Relaxed structures from a DFT study of the etch step (*Si)2(*SiCl)Si• + CCl4(g) → (*Si)2(*SiCl)SiCl + CCl3(g) (the dangling bond taking Cl from CCl4) on Si(100)-(2×1), with one Cl on each dimer atom

They can include metastable forms, forms that only their symmetry keeps from distorting, and reference structures, such as a clean host or a free molecule. Many lattices were held, and may come from another functional. Learned potentials proposed many of the starting structures, and made any amorphous part.

A slab (1 C, 11 Cl, 16 H and 56 Si atoms, net moment 1 μB), relaxed in r2SCAN+rVV10 with the first 32 atoms held:
84
Lattice="10.8715 0 0 0 10.8715 0 0 0 27.5" pbc="T T F"
H 0.805 0.805 6.004
H 6.24 0.804 6
H 1.913 1.913 6.004
H 7.35 1.914 6
H 3.523 3.523 6.004
H 8.958 3.522 6
H 4.63 4.63 6.004
H 10.068 4.632 6
H 0.804 6.24 6
H 6.241 6.241 6.004
H 1.914 7.35 6
H 7.348 7.348 6.004
H 3.522 8.958 6
H 8.959 8.959 6.004
H 4.632 10.068 6
H 10.066 10.066 6.004
Si 0 0 6.927
Si 5.436 0 6.927
Si 2.718 2.718 6.927
Si 8.154 2.718 6.927
Si 0 5.436 6.927
Si 5.436 5.436 6.927
Si 2.718 8.154 6.927
Si 8.154 8.154 6.927
Si 4.077 1.359 8.286
Si 9.513 1.359 8.286
Si 1.359 4.077 8.286
Si 6.795 4.077 8.286
Si 4.077 6.795 8.286
Si 9.513 6.795 8.286
Si 1.359 9.513 8.286
Si 6.795 9.513 8.286
Si 8.131 0.023 9.641
Si 5.458 2.696 9.641
Si 10.849 2.74 9.64
Si 8.176 5.414 9.64
Si 2.696 5.457 9.641
Si 0.021 8.132 9.641
Si 5.414 8.176 9.64
Si 2.74 10.85 9.64
Si 1.359 1.359 10.915
Si 4.077 4.076 10.918
Si 6.796 6.796 10.916
Si 9.512 9.514 10.919
Si 6.794 1.359 11.076
Si 9.512 4.077 11.073
Si 1.359 6.795 11.073
Si 4.077 9.514 11.073
Si 0 0.002 12.237
Si 2.718 2.715 12.237
Si 5.439 5.437 12.236
Si 8.152 8.154 12.239
Si 5.435 -0.001 12.473
Si 8.154 2.719 12.47
Si 10.87 5.436 12.469
Si 2.718 8.155 12.466
Si 9.579 1.294 13.719
Si 4.009 1.424 13.721
Si 1.423 4.008 13.713
Si 6.73 4.144 13.718
Si 4.144 6.73 13.712
Si 9.446 6.862 13.718
Si 6.859 9.445 13.722
Si 1.293 9.58 13.716
Si 2.211 0.503 14.933
Si 0.502 2.217 14.934
Si 4.931 3.224 14.926
Si 3.221 4.932 14.915
Si 7.652 5.94 14.932
Si 5.937 7.647 14.933
Si 10.369 8.659 14.928
Si 8.658 10.368 14.928
Cl 2.719 5.426 16.849
Cl 0.008 2.726 16.864
Cl 5.419 2.74 16.865
Cl 8.163 5.447 16.864
Cl 5.429 8.133 16.867
Cl 10.864 8.168 16.862
Cl 2.702 10.87 16.867
Cl 8.17 10.864 16.864
Cl 0.2 5.732 19.718
C 1.865 6.105 19.76
Cl 2.296 7.756 19.782
Cl 2.891 5.016 20.578

A slab (1 C, 11 Cl, 16 H and 56 Si atoms, net moment 1 μB), relaxed in r2SCAN+rVV10 with the first 32 atoms held:
84
Lattice="10.8715 0 0 0 10.8715 0 0 0 27.5" pbc="T T F"
H 0.805 0.805 6.004
H 6.24 0.804 6
H 1.913 1.913 6.004
H 7.35 1.914 6
H 3.523 3.523 6.004
H 8.958 3.522 6
H 4.63 4.63 6.004
H 10.068 4.632 6
H 0.804 6.24 6
H 6.241 6.241 6.004
H 1.914 7.35 6
H 7.348 7.348 6.004
H 3.522 8.958 6
H 8.959 8.959 6.004
H 4.632 10.068 6
H 10.066 10.066 6.004
Si 0 0 6.927
Si 5.436 0 6.927
Si 2.718 2.718 6.927
Si 8.154 2.718 6.927
Si 0 5.436 6.927
Si 5.436 5.436 6.927
Si 2.718 8.154 6.927
Si 8.154 8.154 6.927
Si 4.077 1.359 8.286
Si 9.513 1.359 8.286
Si 1.359 4.077 8.286
Si 6.795 4.077 8.286
Si 4.077 6.795 8.286
Si 9.513 6.795 8.286
Si 1.359 9.513 8.286
Si 6.795 9.513 8.286
Si 8.131 0.022 9.641
Si 5.458 2.695 9.641
Si 10.85 2.74 9.641
Si 8.176 5.413 9.64
Si 2.696 5.457 9.641
Si 0.021 8.132 9.641
Si 5.414 8.176 9.64
Si 2.74 10.849 9.64
Si 1.36 1.358 10.916
Si 4.077 4.076 10.917
Si 6.796 6.795 10.916
Si 9.512 9.513 10.919
Si 6.795 1.359 11.076
Si 9.512 4.077 11.074
Si 1.358 6.795 11.073
Si 4.077 9.514 11.073
Si 0.001 0.001 12.238
Si 2.719 2.715 12.237
Si 5.438 5.436 12.234
Si 8.153 8.153 12.239
Si 5.436 -0.001 12.472
Si 8.155 2.718 12.47
Si -0.001 5.436 12.469
Si 2.718 8.155 12.466
Si 9.58 1.294 13.719
Si 4.01 1.423 13.721
Si 1.424 4.009 13.714
Si 6.73 4.142 13.716
Si 4.144 6.73 13.71
Si 9.447 6.86 13.719
Si 6.86 9.446 13.721
Si 1.293 9.579 13.717
Si 2.211 0.503 14.932
Si 0.503 2.217 14.932
Si 4.932 3.223 14.927
Si 3.224 4.933 14.917
Si 7.648 5.939 14.928
Si 5.936 7.648 14.93
Si 10.369 8.658 14.929
Si 8.659 10.368 14.929
Cl 2.702 0.003 16.867
Cl 0.011 2.731 16.863
Cl 5.422 2.74 16.866
Cl 2.729 5.43 16.851
Cl 8.142 5.444 16.864
Cl 5.435 8.134 16.865
Cl 10.864 8.166 16.863
Cl 8.166 10.865 16.864
Cl 10.757 5.529 19.52
C 1.541 5.883 19.723
Cl 1.974 7.524 19.909
Cl 2.495 4.729 20.538
